Relaxed structures from a DFT study of gaseous Se(SiMe3)F; name: fluoro(trimethylsilyl)selenium

They can include metastable forms and fragments. An ion may have rearranged or come apart. Learned potentials proposed many of the starting structures.

The neutral form of Se(SiMe3)F (3 C, 1 F, 9 H, 1 Se and 1 Si atoms, singlet), relaxed in ωB97X-D3(BJ):
15
pbc="F F F"
Se -0.532 -0.283 -2.404
C 0.953 1.483 0.063
Si 0.007 -0.102 -0.18
C 1.049 -1.619 0.137
C -1.572 -0.097 0.807
H 0.363 2.336 -0.305
H 1.906 1.463 -0.488
H 1.169 1.649 1.131
H 1.955 -1.625 -0.488
H 0.485 -2.545 -0.055
H 1.367 -1.633 1.192
H -1.363 0.067 1.877
H -2.233 0.711 0.459
H -2.11 -1.05 0.697
F -1.444 1.246 -2.441

The cation of Se(SiMe3)F (3 C, 1 F, 9 H, 1 Se and 1 Si atoms, charge +1, doublet), relaxed in ωB97X-D3(BJ):
15
pbc="F F F"
Se -0.557 -0.234 -2.375
C 0.966 1.505 0.026
Si 0.057 -0.101 -0.004
C 1.067 -1.638 0.159
C -1.609 -0.108 0.788
H 0.333 2.342 -0.307
H 1.886 1.481 -0.576
H 1.257 1.705 1.072
H 1.964 -1.625 -0.48
H 0.486 -2.55 -0.045
H 1.415 -1.702 1.205
H -1.462 0.005 1.877
H -2.23 0.735 0.45
H -2.151 -1.051 0.623
F -1.422 1.236 -2.412

The anion of Se(SiMe3)F (3 C, 1 F, 9 H, 1 Se and 1 Si atoms, charge -1, doublet), relaxed in ωB97X-D3(BJ):
15
pbc="F F F"
Se -1.801 -0.318 -2.128
C -0.519 1.526 -0.176
Si -0.224 -0.421 -0.365
C -0.731 -0.824 1.43
C 1.65 -0.255 -0.683
H -0.254 2.087 -1.089
H 0.123 1.901 0.645
H -1.565 1.773 0.08
H -1.833 -0.881 1.476
H -0.334 -1.797 1.76
H -0.409 -0.04 2.137
H 1.801 0.046 -1.735
H 2.183 -1.206 -0.527
H 2.103 0.526 -0.048
F -0.194 -2.117 -0.779
